Relaxed structures from a DFT study of the aqueous oxidation of the Ge-Si bond of GeF3-SiH3 (a cluster model of SiGe) by peracetic acid; 3 further explicit waters, multistep oxidation

They can include metastable forms and fragments. Learned potentials proposed many of the starting structures.

The reactants' complex (2 C, 3 F, 1 Ge, 13 H, 6 O and 1 Si atoms, singlet), relaxed in B3LYP-D4 in a continuum of water:
26
pbc="F F F"
F -3.428 -0.219 2.87
Ge -1.908 -0.082 1.954
F -2.092 -1.552 0.976
F -2.411 1.175 0.824
Si 0.041 0.173 3.328
O 0.188 0.096 0.33
O 0.596 1.412 -0.029
C 0.146 1.785 -1.252
C 0.493 3.217 -1.517
O -0.466 1.048 -1.996
O 2.218 -1.357 -0.182
O 1.007 -3.04 -1.899
O -1.332 -1.625 -1.803
H 0.627 1.469 2.942
H -0.449 0.162 4.723
H 0.884 -0.996 3.015
H 1.026 -0.479 0.151
H -0.423 3.813 -1.374
H 1.27 3.585 -0.835
H 0.813 3.318 -2.563
H 2.516 -1.857 0.594
H 1.856 -2.034 -0.819
H 1.349 -3.002 -2.805
H 0.135 -2.566 -1.928
H -1.006 -0.699 -1.812
H -1.654 -1.743 -0.892

The products' complex (2 C, 3 F, 1 Ge, 13 H, 6 O and 1 Si atoms, singlet), relaxed in B3LYP-D4 in a continuum of water:
26
pbc="F F F"
F 2.782 -0.018 -0.819
Ge 1.364 0.916 -0.216
F 2.36 1.83 0.982
F 1.575 2.146 -1.521
Si -0.443 2.82 1.582
O -0.21 1.682 0.398
O 0.291 -0.179 -1.528
C -0.95 -0.307 -1.687
C -1.472 -1.303 -2.662
O -1.814 0.376 -1.012
O 1.102 -0.547 1.043
O 1.718 -2.916 0.116
O -1.285 -0.912 2.042
H -1.905 3.06 1.636
H 0.255 4.085 1.251
H 0.024 2.326 2.898
H -1.311 0.998 -0.36
H -0.789 -1.39 -3.517
H -2.487 -1.04 -2.985
H -1.505 -2.278 -2.148
H 1.375 -1.455 0.692
H 0.169 -0.642 1.424
H 2.266 -3.435 0.726
H 2.256 -2.828 -0.687
H -1.956 -0.523 1.457
H -1.409 -0.464 2.894

An intermediate (2 C, 3 F, 1 Ge, 13 H, 6 O and 1 Si atoms, singlet), relaxed in B3LYP-D4 in a continuum of water:
26
pbc="F F F"
F -0.177 -2.051 -1.583
Ge -1.209 -3.161 -0.445
F -2.518 -1.783 -0.165
F -2.174 -3.823 -1.885
Si -0.399 3.117 1.602
O 1.542 1.247 -0.318
O 2.194 -0.024 -0.238
C 1.683 -0.83 0.716
C 2.458 -2.106 0.803
O 0.73 -0.534 1.411
O -2.307 0.704 -0.562
O -0.957 1.549 1.456
O -0.281 0.513 -2.126
H -1.496 3.892 2.223
H 0.807 3.136 2.461
H -0.083 3.689 0.272
H 0.88 1.08 -1.052
H 3.152 -2.225 -0.037
H 3.022 -2.094 1.749
H 1.746 -2.943 0.837
H -1.578 0.73 -1.278
H -2.452 -0.283 -0.387
H -1.857 1.082 0.275
H -0.265 0.835 1.411
H -0.202 -0.474 -2.072
H -0.26 0.755 -3.065

An intermediate (2 C, 3 F, 1 Ge, 13 H, 6 O and 1 Si atoms, singlet), relaxed in B3LYP-D4 in a continuum of water:
26
pbc="F F F"
F -2.318 -0.25 1.022
Ge -0.779 -1.163 1.408
F 0.154 0.305 1.982
F -1.32 -1.644 3.076
Si 0.328 -2.999 -0.237
O -1.189 2.46 -2.044
O 0.158 2.379 -1.568
C 0.546 1.118 -1.252
C 1.967 1.109 -0.779
O -0.188 0.158 -1.33
O -0.294 3.023 1.865
O -2.426 2.424 0.244
O 1.045 -4.363 -1.399
H 1.523 -2.147 -0.225
H -0.77 -2.718 -1.168
H 0.146 -3.971 0.851
H -1.721 2.462 -1.173
H 1.957 0.869 0.295
H 2.463 2.074 -0.936
H 2.506 0.308 -1.304
H -0.074 2.077 1.99
H -0.498 3.352 2.754
H -2.5 1.477 0.477
H -1.723 2.755 0.857
H 1.247 -4.15 -2.331
H 1.761 -4.943 -1.076
